Relaxed surfaces of Ca3Mg8Rh3Ru (I4/mmm)

Miller indices refer to the conventional cell with roughly a = 9.4 Å, c = 13.3 Å. A slab's termination, or an adsorbate's site, needn't be the most stable one. Unless it was free, the lattice is the bulk crystal's, which may come from another functional.

A (101) slab (12 Ca, 32 Mg, 12 Rh and 4 Ru atoms), relaxed in r2SCAN with the first 23 atoms held:
60
Lattice="9.4546 0 0 -4.7382 8.1816 0 0 0 29.1148" pbc="T T F"
Mg -2.49 6.886 12.043
Mg 0.028 2.564 12.062
Mg 2.512 6.872 12.062
Mg 4.742 2.717 12.98
Rh -2.347 4.078 12.965
Ru 2.38 4.078 12.965
Mg 0.018 5.44 12.951
Rh -4.716 8.169 12.965
Rh 0.011 8.169 12.965
Mg 2.248 1.284 13.869
Mg 7.25 1.271 13.888
Mg 4.732 5.593 13.869
Ca 0.022 3.188 15.231
Ca -1.94 6.568 15.227
Ca 1.968 6.565 15.231
Mg 4.756 0.908 15.535
Mg 3.184 3.615 15.529
Mg 6.314 3.611 15.535
Mg -4.723 8.173 15.696
Rh 2.391 1.347 16.824
Ru 7.118 1.347 16.824
Rh 0.022 5.438 16.824
Rh 4.749 5.438 16.824
Ca 4.654 0.284 7.475
Ca 2.682 3.904 7.509
Ca 6.803 4.012 7.475
Mg 1.458 0.862 7.842
Mg 4.701 6.488 7.842
Mg 7.884 0.905 7.871
Mg 0.014 5.442 8.231
Rh 4.791 2.689 8.799
Rh 0.007 2.768 9.087
Ru -2.327 6.792 9.072
Rh 2.325 6.788 9.087
Mg -4.712 8.166 10.292
Mg -1.576 4.536 10.451
Mg 1.587 4.536 10.464
Mg 0.001 7.273 10.451
Ca 2.827 1.612 10.601
Ca 6.673 1.604 10.649
Ca 4.738 4.927 10.601
Mg 4.766 2.703 17.906
Mg 0.027 1.775 18.115
Mg -3.129 7.254 18.107
Mg 3.194 7.268 18.115
Ca -1.878 4.329 18.511
Ca 1.93 4.338 18.508
Ca 0.029 7.638 18.511
Mg 2.443 1.371 19.902
Mg 7.076 1.371 19.933
Mg 4.754 5.381 19.902
Rh 4.767 2.702 20.465
Rh 0.061 2.783 20.496
Rh 2.338 6.734 20.496
Ru -2.261 6.754 20.502
Mg 0.037 5.429 21.048
Mg -4.673 8.144 20.989
Mg 4.677 0.239 21.538
Mg 2.64 3.928 21.519
Mg 6.853 4.015 21.538

A (110) slab (12 Ca, 32 Mg, 12 Rh and 4 Ru atoms), relaxed in r2SCAN with the first 25 atoms held:
60
Lattice="9.4546 0 0 -0.0217 9.4546 0 0 0 26.7949" pbc="T T F"
Ru 2.358 2.364 10.849
Rh 7.086 2.364 10.849
Rh 2.347 7.091 10.849
Ru 7.075 7.091 10.849
Ca 0 0 11.432
Mg 3.162 0.004 11.952
Mg -0.004 3.162 11.952
Mg 9.436 6.292 11.952
Mg 6.271 9.451 11.952
Mg 4.71 2.501 12.607
Mg 2.49 4.716 12.607
Mg 6.943 4.739 12.607
Mg 4.723 6.953 12.607
Rh 0 0 14.188
Rh 4.727 0 14.188
Ca 1.947 1.951 14.188
Ca 7.493 1.957 14.188
Rh -0.011 4.727 14.188
Rh 4.716 4.727 14.188
Ca 1.94 7.498 14.188
Ca 7.486 7.503 14.188
Mg 4.71 2.501 15.768
Mg 2.49 4.716 15.768
Mg 6.943 4.739 15.768
Mg 4.723 6.953 15.768
Ca 2.722 2.728 7.314
Ca 6.711 2.737 7.276
Ca 2.722 6.718 7.276
Ca 6.711 6.727 7.314
Rh 4.716 4.727 7.651
Rh 4.727 0 7.777
Rh -0.011 4.727 7.777
Rh 0 0 7.954
Mg 2.297 0.005 9.115
Mg 0 2.297 9.115
Mg 9.433 7.157 9.115
Mg 7.135 9.449 9.115
Mg 4.724 1.648 9.705
Mg 1.638 4.728 9.705
Mg 7.795 4.727 9.705
Mg 4.709 7.806 9.705
Ca 4.716 4.727 10.289
Mg 3.191 0.008 16.437
Mg 0.001 3.191 16.437
Mg 9.432 6.263 16.437
Mg 6.241 9.447 16.437
Ca 0 0 16.84
Rh 7.104 2.346 17.612
Ru 2.372 2.378 17.598
Rh 2.329 7.109 17.612
Ru 7.061 7.077 17.598
Ca 4.716 4.727 18.09
Mg 4.732 1.665 18.725
Mg 1.654 4.735 18.725
Mg 7.779 4.719 18.725
Mg 4.701 7.79 18.725
Mg 2.195 0.024 19.138
Mg 0.019 2.195 19.138
Mg 9.414 7.259 19.138
Mg 7.238 9.431 19.138

A (112) slab (18 Ca, 48 Mg, 18 Rh and 6 Ru atoms), relaxed in r2SCAN with the first 30 atoms held:
90
Lattice="9.4546 0 0 0 13.3555 0 0 0 27.6483" pbc="T T F"
Rh 0.022 0 12.249
Rh 4.749 0 12.249
Mg 3.184 2.236 12.245
Ca 0.022 2.756 12.249
Mg 2.248 5.097 12.237
Rh 0.022 6.678 12.249
Rh 4.749 6.678 12.249
Mg 2.248 8.258 12.237
Ca 0.022 10.599 12.249
Mg 3.184 11.119 12.245
Mg 6.314 2.236 12.253
Mg 7.25 5.097 12.261
Mg 7.25 8.258 12.261
Mg 6.314 11.119 12.253
Mg 4.756 4.442 13.814
Mg 4.756 8.914 13.814
Ca 1.983 0 14.206
Ca 7.53 0 14.2
Mg 0.015 5.097 14.475
Mg 0.015 8.258 14.475
Rh 2.391 3.339 14.613
Ru 7.118 3.339 14.613
Rh 2.391 10.017 14.613
Ru 7.118 10.017 14.613
Mg 4.766 1.581 14.75
Mg 4.766 11.775 14.75
Ca 2.799 6.678 15.019
Ca 6.706 6.678 15.025
Mg 0.025 2.236 15.411
Mg 0.025 11.119 15.411
Rh 5.546 6.678 7.299
Mg 1.433 4.571 7.416
Mg 7.746 5.009 7.397
Mg 7.746 8.346 7.397
Mg 1.433 8.784 7.416
Mg 2.45 1.487 7.59
Mg 7.025 1.494 7.565
Ca 4.73 3.985 7.564
Ca 4.73 9.37 7.564
Mg 2.45 11.869 7.59
Mg 7.025 11.861 7.565
Rh 4.752 0 7.734
Rh 9.428 0 7.939
Rh 0.145 6.678 8.076
Mg 9.432 2.382 8.985
Mg 9.432 10.974 8.985
Ca 2.948 6.678 9.305
Ru 2.449 3.384 9.642
Ru 2.449 9.971 9.642
Rh 7.029 3.377 9.706
Ca 6.667 6.678 9.685
Rh 7.029 9.979 9.706
Mg 4.727 1.58 9.765
Mg 4.727 11.776 9.765
Mg 0.07 5.07 10.095
Mg 0.07 8.286 10.095
Ca 1.876 0 10.275
Ca 7.588 0 10.271
Mg 4.729 4.413 10.728
Mg 4.729 8.943 10.728
Rh 4.76 0 16.903
Mg 7.006 1.578 16.937
Mg 7.006 11.777 16.937
Rh 0.02 0 17.007
Mg 2.502 1.57 16.962
Mg 1.604 4.459 16.982
Mg 7.92 4.465 16.978
Rh 4.763 6.678 17.013
Mg 1.604 8.897 16.982
Mg 7.92 8.891 16.978
Mg 2.502 11.786 16.962
Ca 4.757 3.963 17.054
Ca 4.757 9.392 17.054
Rh 0.026 6.678 17.388
Mg 0.029 2.142 18.609
Mg 0.029 11.213 18.609
Mg 4.737 1.59 18.99
Ca 2.824 6.678 19.049
Ca 6.71 6.678 19.044
Mg 4.737 11.766 18.99
Ru 2.481 3.185 19.104
Rh 7.012 3.187 19.093
Ru 2.481 10.171 19.104
Rh 7.012 10.168 19.093
Mg 0.066 4.821 19.514
Mg 0.066 8.534 19.514
Ca 7.417 0 19.842
Ca 2.073 0 19.899
Mg 4.747 4.032 20.377
Mg 4.747 9.324 20.377

A (001) slab (12 Ca, 32 Mg, 12 Rh and 4 Ru atoms), relaxed in r2SCAN with the first 22 atoms held:
60
Lattice="9.4437 0 0 0 9.4437 0 0 0 27.738" pbc="T T F"
Rh 0 0 11.967
Ru 4.722 0 11.967
Ca 2.773 2.773 11.967
Ca 6.671 2.773 11.967
Ru 0 4.722 11.967
Rh 4.722 4.722 11.967
Ca 2.773 6.671 11.967
Ca 6.671 6.671 11.967
Mg 2.235 0 13.535
Mg 7.208 0 13.535
Mg 0 2.235 13.535
Mg 0 7.208 13.535
Mg 4.722 1.56 14.203
Mg 1.56 4.722 14.203
Mg 7.884 4.722 14.203
Mg 4.722 7.884 14.203
Ca 4.722 4.722 14.738
Rh 2.361 2.361 15.314
Rh 7.083 2.361 15.314
Rh 2.361 7.083 15.314
Rh 7.083 7.083 15.314
Ca 0 0 15.89
Mg 3.096 0 7.573
Mg 6.347 0 7.573
Mg 0 3.096 7.573
Mg 0 6.347 7.573
Ca 0 0 8.277
Ca 4.722 4.722 8.845
Rh 2.166 2.166 8.919
Rh 7.278 2.166 8.919
Rh 2.166 7.278 8.919
Rh 7.278 7.278 8.919
Mg 4.722 1.59 9.651
Mg 1.59 4.722 9.651
Mg 7.854 4.722 9.651
Mg 4.722 7.854 9.651
Mg 2.277 0 10.497
Mg 7.167 0 10.497
Mg 0 2.277 10.497
Mg 0 7.167 10.497
Mg 3.135 0 16.454
Mg 6.309 0 16.454
Mg 0 3.135 16.454
Mg 0 6.309 16.454
Mg 4.722 2.483 17.122
Mg 2.483 4.722 17.122
Mg 6.961 4.722 17.122
Mg 4.722 6.961 17.122
Rh 0 0 18.444
Ru 4.722 0 18.572
Ru 0 4.722 18.572
Ca 1.865 1.865 18.78
Ca 7.579 1.865 18.78
Ca 1.865 7.579 18.78
Ca 7.579 7.579 18.78
Rh 4.722 4.722 18.883
Mg 4.722 2.336 20.107
Mg 2.336 4.722 20.107
Mg 7.108 4.722 20.107
Mg 4.722 7.108 20.107

A (114) slab (24 Ca, 64 Mg, 24 Rh and 8 Ru atoms), relaxed in r2SCAN with the first 42 atoms held:
120
Lattice="13.3555 0 0 6.6777 14.9387 0 0 0 26.9874" pbc="T T F"
Rh 6.678 1.513 11.304
Rh 13.355 1.513 11.304
Ru 10.017 8.982 11.304
Ru 16.694 8.982 11.304
Ca 13.355 8.461 11.565
Mg 2.236 2.997 11.803
Mg 11.119 2.997 11.803
Mg 11.775 11.257 11.918
Mg 14.936 11.257 11.918
Mg 5.097 3.882 12.107
Mg 8.258 3.882 12.107
Ca 6.678 13.209 12.285
Mg 4.442 1.025 12.791
Mg 8.914 1.025 12.791
Ca 2.756 5.997 12.8
Rh 6.678 5.997 12.8
Ca 10.599 5.997 12.8
Rh 13.355 5.997 12.8
Mg 8.914 10.97 12.809
Mg 17.797 10.97 12.809
Rh 10.017 13.467 12.8
Rh 16.694 13.467 12.8
Ca 13.355 13.725 13.315
Mg 5.097 8.113 13.494
Mg 8.258 8.113 13.494
Mg 1.581 0.738 13.682
Mg 11.775 0.738 13.682
Mg 11.119 8.998 13.797
Mg 15.591 8.998 13.797
Ca 13.355 3.533 14.035
Ru 3.339 3.012 14.296
Ru 10.017 3.012 14.296
Rh 6.678 10.482 14.296
Rh 13.355 10.482 14.296
Ca 6.678 2.491 14.557
Mg 11.119 11.965 14.795
Mg 15.591 11.965 14.795
Mg 5.097 5.287 14.91
Mg 8.258 5.287 14.91
Mg 8.258 12.851 15.099
Mg 18.453 12.851 15.099
Ca 13.355 7.239 15.277
Mg 11.814 5.352 7.702
Mg 4.441 5.861 7.845
Mg 8.795 5.991 7.824
Mg 11.746 12.754 7.861
Mg 14.958 12.759 7.867
Ca 6.682 0.602 8.031
Ca 6.693 14.104 8.41
Ru 10.152 14.838 8.595
Ru 16.553 14.833 8.597
Rh 6.615 7.104 8.708
Rh 13.275 7.47 8.79
Mg 4.907 9.097 8.798
Mg 8.367 9.094 8.795
Mg 1.74 2.213 8.914
Mg 11.672 2.252 8.894
Mg 11.807 9.76 9.142
Mg 14.871 9.779 9.135
Ca 6.662 4.294 9.407
Rh 6.673 11.432 9.475
Rh 10.105 4.52 9.663
Mg 15.691 6.999 9.669
Mg 4.458 2.019 9.795
Mg 8.925 2.049 9.766
Mg 11.001 7.042 9.843
Rh 13.347 11.915 9.76
Ca 9.351 12.034 9.831
Ca 17.353 12.05 9.835
Rh 3.476 4.528 9.969
Ca 13.44 4.848 10.307
Mg 11.773 14.102 10.551
Mg 14.936 14.11 10.552
Mg 8.266 6.72 10.749
Mg 11.136 0.061 10.839
Mg 5.055 6.719 10.782
Mg 2.228 0.044 10.85
Ca 6.661 9.5 11.273
Rh 9.949 7.441 15.741
Mg 8.923 10.038 15.675
Ca 4.036 0.066 15.789
Ca 9.367 0.057 15.821
Mg 2.264 5.017 15.884
Mg 11.059 5.014 15.916
Mg 17.849 10.115 15.888
Rh 20 14.921 15.933
Rh 16.731 7.578 16.096
Mg 1.587 2.134 16.404
Mg 11.769 2.159 16.365
Ca 6.716 7.81 16.378
Mg 14.88 9.769 16.52
Mg 11.699 9.702 16.617
Mg 4.508 2.962 16.73
Ca 13.27 12.57 16.935
Rh 6.662 4.548 16.994
Mg 8.696 2.844 17.114
Ru 10.082 12.008 17.23
Rh 6.535 0.865 17.255
Rh 13.362 4.427 17.332
Ru 16.355 11.993 17.346
Mg 8.509 14.168 17.794
Mg 4.572 5.88 17.874
Rh 9.376 8.807 17.85
Mg 18.238 13.9 17.891
Mg 8.695 6.034 17.993
Mg 14.672 6.77 18.113
Ca 7.35 11.124 18.052
Mg 11.61 7.143 18.174
Rh 10.48 1.349 18.396
Rh 3.194 1.473 18.391
Rh 13.462 9.13 18.5
Ca 16.919 9.176 18.725
Mg 15.144 14.559 18.739
Mg 2.222 3.858 18.814
Mg 11.162 3.915 18.795
Mg 11.386 14.29 18.76
Ca 13.325 1.526 19.117
Ca 6.105 2.664 19.274
Mg 14.666 11.316 19.375
Ca 11.011 10.462 19.531

A (211) slab (18 Ca, 48 Mg, 18 Rh and 6 Ru atoms), relaxed in r2SCAN with the first 37 atoms held:
90
Lattice="9.4546 0 0 4.7599 15.6754 0 0 0 27.2607" pbc="T T F"
Ca 7.537 15.337 11.538
Ca 11.445 15.342 11.54
Mg 4.742 5.246 11.695
Mg 9.48 10.462 11.714
Mg 6.986 12.147 11.782
Mg 11.988 12.168 11.792
Mg 9.483 4.368 12.007
Rh 4.738 1.432 12.371
Rh 9.465 1.432 12.371
Ru 7.118 9.27 12.371
Rh 11.845 9.27 12.371
Mg 4.753 14.171 12.736
Mg 2.248 6.372 12.95
Mg 7.25 6.393 12.96
Mg 4.756 8.078 13.029
Mg 9.494 13.294 13.047
Ca 2.792 3.197 13.202
Ca 6.699 3.202 13.205
Mg 9.47 8.396 13.903
Ca 4.76 11.16 13.905
Mg 1.576 0.483 14.396
Mg 7.9 0.476 14.393
Rh 4.749 5.709 14.385
Rh 9.476 5.709 14.385
Mg 7.922 10.935 14.374
Mg 11.052 10.942 14.378
Rh 7.129 13.547 14.385
Ru 11.856 13.547 14.385
Ca 4.738 0.258 14.865
Mg 9.483 3.022 14.867
Ca 2.799 8.216 15.565
Ca 6.706 8.221 15.568
Mg 4.742 3.34 15.741
Mg 4.763 13.799 15.723
Mg 2.248 5.025 15.81
Mg 7.25 5.046 15.82
Mg 9.505 12.922 16.034
Ca 7.056 7.361 7.164
Ca 2.281 7.136 7.398
Mg 9.458 1.231 7.518
Mg 7.097 3.327 7.859
Mg 2.344 3.395 7.89
Mg 4.751 11.196 8.105
Rh 9.34 8.065 8.454
Rh 4.753 8.544 8.575
Mg 9.486 15.067 8.635
Rh 2.322 0.713 8.73
Ru 7.134 0.719 8.712
Mg 4.768 5.612 8.818
Mg 9.376 5.229 8.883
Mg 6.843 13.672 8.92
Mg 12.135 13.673 8.895
Ca 11.248 10.309 9.077
Ca 7.686 10.357 9.12
Ca 4.739 2.415 9.837
Mg 4.751 15.52 9.973
Ru 2.371 5.046 10.082
Rh 7.059 4.946 10.183
Mg 6.483 7.58 10.32
Rh 4.761 12.736 10.282
Rh 9.471 12.799 10.349
Mg 7.95 2.422 10.425
Mg 1.514 2.457 10.413
Mg 3.169 7.601 10.406
Mg 4.784 10.082 10.865
Ca 9.543 7.419 10.984
Ru 2.364 2.2 16.447
Rh 7.128 2.2 16.438
Rh 9.528 10.019 16.597
Mg 9.478 7.122 16.747
Mg 4.732 6.241 17.011
Mg 11.787 15 17.115
Mg 9.47 0.943 17.25
Mg 7.2 15.023 17.16
Ca 12.411 11.834 17.345
Ca 6.528 11.833 17.413
Rh 4.8 8.877 17.655
Mg 4.726 1.245 17.872
Ca 9.484 4.051 17.909
Ru 7.202 6.4 18.129
Rh 4.772 14.107 18.131
Rh 9.498 14.218 18.135
Rh 2.264 6.366 18.163
Mg 7.601 8.952 18.447
Mg 3.155 3.895 18.461
Mg 6.351 3.922 18.473
Mg 11.453 8.924 18.457
Mg 9.494 11.632 18.707
Mg 9.425 6.695 19.643
Ca 4.834 7.148 19.828
